Relaxed surfaces of Mg3Ga3Al (Imm2)

Miller indices refer to the conventional cell with roughly a = 3.3 Å, b = 4.4 Å, c = 18.1 Å. A slab's termination, or an adsorbate's site, needn't be the most stable one. Unless it was free, the lattice is the bulk crystal's, which may come from another functional.

A (001) slab (2 Al, 6 Ga and 6 Mg atoms), relaxed in r2SCAN with the first 6 atoms held:
14
Lattice="3.2129 0 0 0 4.3569 0 0 0 31.1317" pbc="T T F"
Al 1.606 0 12.187
Ga 1.606 2.178 13.608
Mg 0 0 14.669
Mg 1.606 2.178 16.463
Ga 0 0 17.481
Ga 0 2.178 18.928
Mg 0 0 7.226
Ga 1.606 2.178 8.046
Ga 1.606 0 9.631
Mg 0 2.178 10.793
Mg 1.606 0 20.197
Al 0 2.178 21.493
Ga 0 0 23.005
Mg 1.606 2.178 23.94

A (112) slab (5 Al, 15 Ga and 15 Mg atoms), relaxed in r2SCAN with the first 9 atoms held:
35
Lattice="5.4134 0 0 -0.7999 9.6558 0 0 0 25.3227" pbc="T T F"
Ga 1.6 4.958 10.689
Ga 2.4 0.534 12.143
Ga 3.353 6.006 12.322
Mg 5.106 1.556 12.427
Mg 0.646 7.193 12.652
Mg 2.4 3.285 12.907
Al 3.353 8.475 13.008
Ga -0.307 4.265 13.18
Ga -0.307 9.497 14.634
Ga 0.675 1.81 7.235
Mg 3.478 2.808 7.416
Ga 1.622 7.293 7.415
Mg 4.338 8.625 7.618
Mg 0.765 4.597 7.774
Ga 3.465 5.622 8.131
Al 2.378 0.099 8.175
Ga 4.351 1.224 9.626
Ga -0.086 6.684 9.728
Mg 1.645 2.283 9.962
Mg 2.626 7.827 10.175
Mg 4.329 3.99 10.376
Al -0.117 9.147 10.499
Ga 1.414 5.332 14.83
Mg 3.179 0.851 14.96
Mg 4.1 6.496 15.11
Mg 0.417 2.586 15.391
Al 1.406 7.794 15.575
Ga 3.129 3.561 15.713
Ga -0.379 4.681 17.342
Ga 3.157 8.815 17.26
Mg 1.26 0.291 17.492
Mg 2.352 5.741 17.682
Al -0.301 7.193 17.767
Mg 3.992 2.013 17.958
Ga 1.384 2.998 18.114

A (101) slab (4 Al, 12 Ga and 12 Mg atoms), relaxed in r2SCAN with the first 12 atoms held:
28
Lattice="4.3569 0 0 -2.1785 9.4408 0 0 0 26.3356" pbc="T T F"
Ga 0 5.94 10.805
Ga 2.178 7.367 11.051
Al 0 0.451 11.487
Ga 2.178 1.85 11.729
Mg 2.178 4.664 12.214
Mg 0 8.308 12.844
Mg 0 2.623 13.492
Ga 0 5.394 13.971
Ga 2.178 6.82 14.217
Al 2.178 9.345 14.653
Ga 2.178 1.304 14.895
Mg 2.178 4.118 15.38
Mg -0.006 3.84 7.242
Ga -0.006 6.627 7.742
Ga 2.172 7.927 7.944
Al -0.004 1.041 8.286
Ga 2.172 2.454 8.345
Mg 2.174 5.235 8.992
Mg -0.004 8.959 9.609
Mg -0.002 3.163 10.326
Mg 0.003 7.77 15.949
Mg 0.004 2.006 16.768
Ga 2.184 6.205 17.315
Ga 0.007 4.734 17.488
Al 2.186 8.758 17.813
Ga 2.186 0.603 18.203
Mg 2.186 3.414 18.608
Mg 0.007 7.187 18.984

A (017) slab (5 Al, 15 Ga and 15 Mg atoms), relaxed in r2SCAN with the first 7 atoms held:
35
Lattice="3.2129 0 0 1.6064 17.8629 0 0 0 23.7938" pbc="T T F"
Mg 3.213 5.475 11.698
Ga 3.213 0.291 11.83
Al 1.606 10.486 11.849
Mg 3.213 13.039 11.848
Ga 1.606 7.887 11.927
Ga 1.606 15.54 11.931
Mg 1.606 2.681 12.096
Mg 1.606 15.962 7.102
Al 1.606 3.038 7.166
Ga 1.606 10.63 7.24
Ga 1.606 0.427 7.332
Ga 1.606 8.04 7.262
Mg 3.213 5.531 7.362
Mg 3.213 13.054 7.392
Mg 3.213 1.738 9.384
Mg 3.213 9.314 9.539
Ga 1.606 14.409 9.512
Ga 1.606 4.157 9.637
Al 1.606 6.769 9.573
Ga 1.606 11.821 9.639
Mg 3.213 16.819 9.795
Mg 3.213 9.184 13.997
Ga 3.213 4.019 14.098
Al 1.606 14.207 14.14
Ga 3.213 1.401 14.207
Ga 1.606 11.625 14.229
Mg 3.213 16.767 14.178
Mg 1.606 6.412 14.413
Mg 1.606 2.736 16.346
Mg 3.213 12.968 16.39
Al 3.213 0.176 16.532
Ga 3.213 7.725 16.462
Ga 1.606 15.442 16.464
Ga 3.213 5.132 16.626
Mg 1.606 10.065 16.682

A (103) slab (4 Al, 12 Ga and 12 Mg atoms), relaxed in r2SCAN with the first 10 atoms held:
28
Lattice="4.3569 0 0 -2.1785 10.4773 0 0 0 25.1304" pbc="T T F"
Ga 2.178 0.19 10.951
Mg 0 7.486 11.113
Ga 0 4.367 11.306
Ga 2.178 5.653 11.972
Mg 2.178 2.725 12.265
Mg 0 0.393 12.866
Al 2.178 7.928 13.151
Ga 0 9.189 13.804
Mg 0 6.008 13.965
Ga 0 2.89 14.159
Mg 0.006 3.318 7.346
Al 0.006 0.319 7.712
Ga 2.184 1.685 8.078
Ga 0.008 5.953 8.229
Mg 0.006 8.962 8.259
Ga 2.187 7.166 8.909
Mg 2.183 4.327 9.365
Mg 0 1.885 10.112
Al 2.179 9.331 10.352
Ga 2.178 4.231 14.761
Mg 2.179 1.237 15.07
Mg 2.177 9.303 15.768
Al 2.175 6.435 16.072
Mg -0.001 4.452 16.831
Ga -0.003 7.591 16.782
Ga -0.002 1.387 17.075
Ga 2.177 2.735 17.595
Mg -0.002 10.22 17.798

A (100) slab (7 Al, 21 Ga and 21 Mg atoms), relaxed in r2SCAN:
49
Lattice="4.3569 0 0 0 18.6062 0 0 0 23.9587" pbc="T T F"
Mg 0 14.667 6.902
Mg 2.178 0.348 7.158
Mg 0 3.723 7.27
Ga 0 11.912 7.28
Ga 0 6.597 7.353
Ga 2.178 7.958 7.39
Al 2.178 10.584 7.388
Ga 0 17.408 7.982
Ga 2.178 15.983 8.086
Ga 2.178 2.666 8.677
Mg 2.178 13.216 8.66
Mg 2.178 5.469 8.77
Mg 0 9.281 8.777
Al 0 1.198 9.086
Mg 0 15.144 10.087
Mg 2.178 18.098 10.249
Ga 0 12.202 10.261
Mg 0 3.743 10.434
Ga 0 6.579 10.379
Ga 2.178 8.07 10.351
Al 2.178 10.701 10.364
Al 0 1.146 11.979
Ga 2.178 2.576 11.979
Mg 2.178 5.546 11.979
Mg 0 9.358 11.979
Mg 2.178 13.128 11.979
Ga 2.178 15.795 11.979
Ga 0 17.209 11.979
Mg 0 3.743 13.525
Ga 0 6.579 13.58
Ga 2.178 8.07 13.608
Al 2.178 10.701 13.594
Ga 0 12.202 13.698
Mg 2.178 18.098 13.71
Mg 0 15.144 13.871
Al 0 1.198 14.873
Mg 2.178 5.469 15.189
Mg 0 9.281 15.182
Ga 2.178 2.666 15.281
Mg 2.178 13.216 15.299
Ga 2.178 15.983 15.873
Ga 0 17.408 15.976
Ga 0 6.597 16.605
Ga 2.178 7.958 16.568
Al 2.178 10.584 16.571
Mg 0 3.723 16.689
Ga 0 11.912 16.679
Mg 2.178 0.348 16.801
Mg 0 14.667 17.057

A (105) slab (5 Al, 15 Ga and 15 Mg atoms), relaxed in r2SCAN with the first 9 atoms held:
35
Lattice="4.3569 0 0 -2.1785 12.2908 0 0 0 25.1644" pbc="T T F"
Ga 0 9.093 10.709
Ga 0 0.783 12.024
Al 2.178 5.918 12.212
Mg 0 3.862 12.559
Mg 2.178 8.846 12.618
Mg 0 11.254 12.575
Ga 2.178 1.879 12.97
Ga 0 6.993 13.141
Ga 2.178 10.975 14.456
Ga 0.001 5.01 7.176
Mg 2.178 3.223 7.529
Al 2.179 9.949 7.542
Mg 0.002 0.699 7.737
Mg 0.001 8.028 7.741
Ga 2.18 6.096 8.041
Ga 0.001 11.189 8.173
Ga 0.001 2.992 9.427
Al 2.178 8 9.812
Mg 2.177 1.099 10.055
Mg 0 5.924 10.127
Mg 2.178 10.966 10.239
Ga 2.18 3.887 10.64
Al 2.18 3.707 14.773
Mg 0.002 1.612 14.923
Mg 0 9.084 15.006
Mg 2.18 6.681 15.132
Ga 0.002 11.891 15.55
Ga 0 4.883 15.576
Al 2.181 1.774 16.954
Ga 2.178 8.831 17.031
Mg 0 7.055 17.497
Mg 2.179 11.93 17.486
Mg 2.181 4.625 17.67
Ga 0 10.042 17.781
Ga 0.002 2.767 17.857

A (114) slab (5 Al, 15 Ga and 15 Mg atoms), relaxed in r2SCAN with the first 11 atoms held:
35
Lattice="5.4134 0 0 1.107 10.644 0 0 0 24.7485" pbc="T T F"
Al 3.353 6.117 10.733
Mg 4.306 8.914 10.808
Ga 1.446 2.621 11.748
Mg 1.6 10.483 11.68
Ga 3.199 0.728 12.175
Mg 4.153 3.698 12.347
Ga 5.106 6.731 12.553
Al 1.446 4.861 12.993
Mg 2.4 7.658 13.068
Mg 5.106 9.226 13.94
Ga 4.953 1.365 14.008
Mg 4.049 2.61 7.183
Ga 5.187 5.095 7.259
Ga 1.422 3.197 7.765
Mg 2.49 6.08 7.842
Ga 3.334 9.075 8.071
Mg 6.169 10.072 8.408
Al 5.101 7.275 8.551
Mg 2.431 0.969 9.285
Ga 3.258 3.764 9.692
Ga 5.181 1.941 9.767
Mg 0.6 4.941 10.133
Ga 1.586 7.971 10.271
Ga 2.451 10.151 14.433
Mg 2.252 2.455 14.54
Ga 3.227 5.553 14.798
Al 4.961 3.649 15.188
Mg 5.966 6.464 15.428
Ga 3.22 0.143 16.317
Mg 3.271 8.073 16.333
Ga 6.073 8.963 16.657
Mg 0.541 1.14 16.829
Ga 1.363 4.156 17.011
Al 3.328 2.499 17.26
Mg 4.103 5.198 17.541

A (015) slab (4 Al, 12 Ga and 12 Mg atoms), relaxed in r2SCAN with the first 11 atoms held:
28
Lattice="3.2129 0 0 1.6064 14.3244 0 0 0 25.3037" pbc="T T F"
Ga 1.606 14.078 10.871
Ga 3.213 2.351 11.185
Mg 1.606 4.668 11.826
Mg 3.213 7.49 11.876
Ga 1.606 9.835 12.484
Al 1.606 12.414 12.819
Mg 1.606 0.61 13.223
Ga 3.213 3.067 13.7
Ga 3.213 5.664 14.015
Mg 1.606 7.981 14.656
Mg 3.213 10.803 14.706
Al 1.604 5.906 7.105
Mg 3.212 8.351 7.63
Ga 1.604 10.772 7.937
Ga 1.606 13.304 8.311
Mg 1.606 1.283 8.88
Mg 3.211 4.151 8.88
Ga 1.604 6.557 9.661
Al 1.606 9.156 10.013
Mg 3.212 11.65 10.372
Ga 1.601 13.149 15.31
Al 3.211 1.393 15.643
Mg 1.606 3.994 16.336
Ga 3.213 6.382 16.659
Ga 3.214 8.951 16.897
Mg 1.607 11.216 17.491
Mg 3.21 14.094 17.63
Ga 3.214 2.209 18.113
